Relaxed crystal structures

TlPb2F7 (C2/m), relaxed in r2SCAN+rVV10:
{"group": "C2/m", "cell": {"a": 13.858, "b": 4.234, "c": 5.729, "beta": 112.39}, "sites": [["Tl", "2a", 0, 0, 0], ["Pb", "4i", 0.1792, 0.5, 0.6725], ["F", "2b", 0, 0.5, 0], ["F", "4i", 0.2767, 0, 0.675], ["F", "4i", 0.1554, 0, 0.9684], ["F", "4i", 0.0752, 0, 0.3966]]}

TlPb2Cl4F3 (C2/m), relaxed in r2SCAN+rVV10:
{"group": "C2/m", "cell": {"a": 19.246, "b": 4.306, "c": 8.146, "beta": 132.74}, "sites": [["Tl", "2a", 0, 0, 0], ["Pb", "4i", 0.8575, 0.5, 0.1006], ["F", "2b", 0, 0.5, 0], ["F", "4i", 0.8024, 0, 0.1385], ["Cl", "4i", 0.0323, 0, 0.3538], ["Cl", "4i", 0.1813, 0, 0.2125]]}

TlPb2Cl2F5 (R3m), relaxed in r2SCAN+rVV10:
{"group": "R3m", "cell": {"a": 4.087, "c": 36.463}, "sites": [["Tl", "3a", 0, 0, 0], ["F", "3a", 0, 0, 0.0597], ["F", "3a", 0, 0, 0.9403], ["F", "3a", 0, 0, 0.3333], ["F", "3a", 0, 0, 0.7007], ["F", "3a", 0, 0, 0.6324], ["Pb", "3a", 0, 0, 0.4165], ["Pb", "3a", 0, 0, 0.2503], ["Cl", "3a", 0, 0, 0.795], ["Cl", "3a", 0, 0, 0.5383]]}

TlPb2Cl2F5 (C2/m), relaxed in r2SCAN+rVV10:
{"group": "C2/m", "cell": {"a": 21.819, "b": 3.841, "c": 4.299, "beta": 96.68}, "sites": [["Tl", "2a", 0, 0, 0], ["F", "2c", 0, 0, 0.5], ["F", "4i", 0.0559, 0.5, 0.8591], ["F", "4i", 0.0967, 0, 0.2309], ["Pb", "4i", 0.149, 0, 0.7936], ["Cl", "4i", 0.206, 0.5, 0.2294]]}

TlPb2Cl2F5 (C2/m), relaxed in r2SCAN+rVV10:
{"group": "C2/m", "cell": {"a": 9.643, "b": 4.333, "c": 9.745, "beta": 93.26}, "sites": [["Tl", "2a", 0, 0, 0], ["F", "2b", 0, 0.5, 0], ["F", "4i", 0.2031, 0, 0.0969], ["F", "4i", 0.9161, 0, 0.2044], ["Pb", "4i", 0.3324, 0, 0.301], ["Cl", "4i", 0.6428, 0, 0.3782]]}

TlPb2Cl7 (C2/m), relaxed in r2SCAN+rVV10:
{"group": "C2/m", "cell": {"a": 17.232, "b": 5.073, "c": 6.843, "beta": 113.05}, "sites": [["Tl", "2a", 0, 0, 0], ["Pb", "4i", 0.1947, 0.5, 0.6861], ["Cl", "2b", 0, 0.5, 0], ["Cl", "4i", 0.2815, 0, 0.6879], ["Cl", "4i", 0.1516, 0, 0.9434], ["Cl", "4i", 0.0747, 0, 0.3909]]}

TlPb2Cl7 (C2/m), relaxed in r2SCAN+rVV10:
{"group": "C2/m", "cell": {"a": 12.317, "b": 4.071, "c": 11.208, "beta": 105.03}, "sites": [["Tl", "2c", 0, 0, 0.5], ["Pb", "4i", 0.1029, 0.5, 0.8652], ["Cl", "2a", 0, 0, 0], ["Cl", "4i", 0.2637, 0, 0.871], ["Cl", "4i", 0.9389, 0, 0.6935], ["Cl", "4i", 0.1419, 0.5, 0.5955]]}

TlPb2Br4Cl3 (C2/m), relaxed in r2SCAN:
{"group": "C2/m", "cell": {"a": 12.982, "b": 4.155, "c": 11.655, "beta": 104.69}, "sites": [["Tl", "2c", 0, 0, 0.5], ["Pb", "4i", 0.1007, 0.5, 0.8704], ["Cl", "2a", 0, 0, 0], ["Br", "4i", 0.2645, 0, 0.8664], ["Cl", "4i", 0.9557, 0, 0.7009], ["Br", "4i", 0.1477, 0.5, 0.5843]]}

TlPb2Br4Cl3 (C2/m), relaxed in r2SCAN+rVV10:
{"group": "C2/m", "cell": {"a": 12.58, "b": 4.138, "c": 11.466, "beta": 103.47}, "sites": [["Tl", "2c", 0, 0, 0.5], ["Pb", "4i", 0.1006, 0.5, 0.8668], ["Cl", "2a", 0, 0, 0], ["Br", "4i", 0.2692, 0, 0.8647], ["Cl", "4i", 0.9503, 0, 0.7014], ["Br", "4i", 0.1512, 0.5, 0.5851]]}
